Relaxed crystal structures

Zr2TiN2 (C2/m), relaxed in r2SCAN:
{"group": "C2/m", "cell": {"a": 10.166, "b": 4.685, "c": 6.212, "beta": 114.15}, "sites": [["Zr", "4i", 0.0176, 0, 0.2626], ["Zr", "4i", 0.3267, 0, 0.8972], ["Ti", "4i", 0.3529, 0, 0.3955], ["N", "4i", 0.172, 0, 0.0894], ["N", "4i", 0.4938, 0, 0.7423]]}

SmTi4N6 (Cmcm), relaxed in r2SCAN:
{"group": "Cmcm", "cell": {"a": 3.038, "b": 9.986, "c": 15.507}, "sites": [["Sm", "4c", 0, 0.1515, 0.25], ["Ti", "8f", 0, 0.1068, 0.6326], ["Ti", "8f", 0, 0.3708, 0.5483], ["N", "4a", 0, 0, 0], ["N", "4c", 0, 0.8355, 0.25], ["N", "8f", 0, 0.2675, 0.0838], ["N", "8f", 0, 0.4671, 0.653]]}

SmTi4N6 (C2/m), relaxed in r2SCAN:
{"group": "C2/m", "cell": {"a": 5.376, "b": 9.535, "c": 5.295, "beta": 111.67}, "sites": [["Sm", "2a", 0, 0, 0], ["Ti", "4g", 0, 0.3418, 0], ["Ti", "4h", 0, 0.1768, 0.5], ["N", "4i", 0.2678, 0, 0.747], ["N", "8j", 0.2561, 0.3054, 0.7509]]}
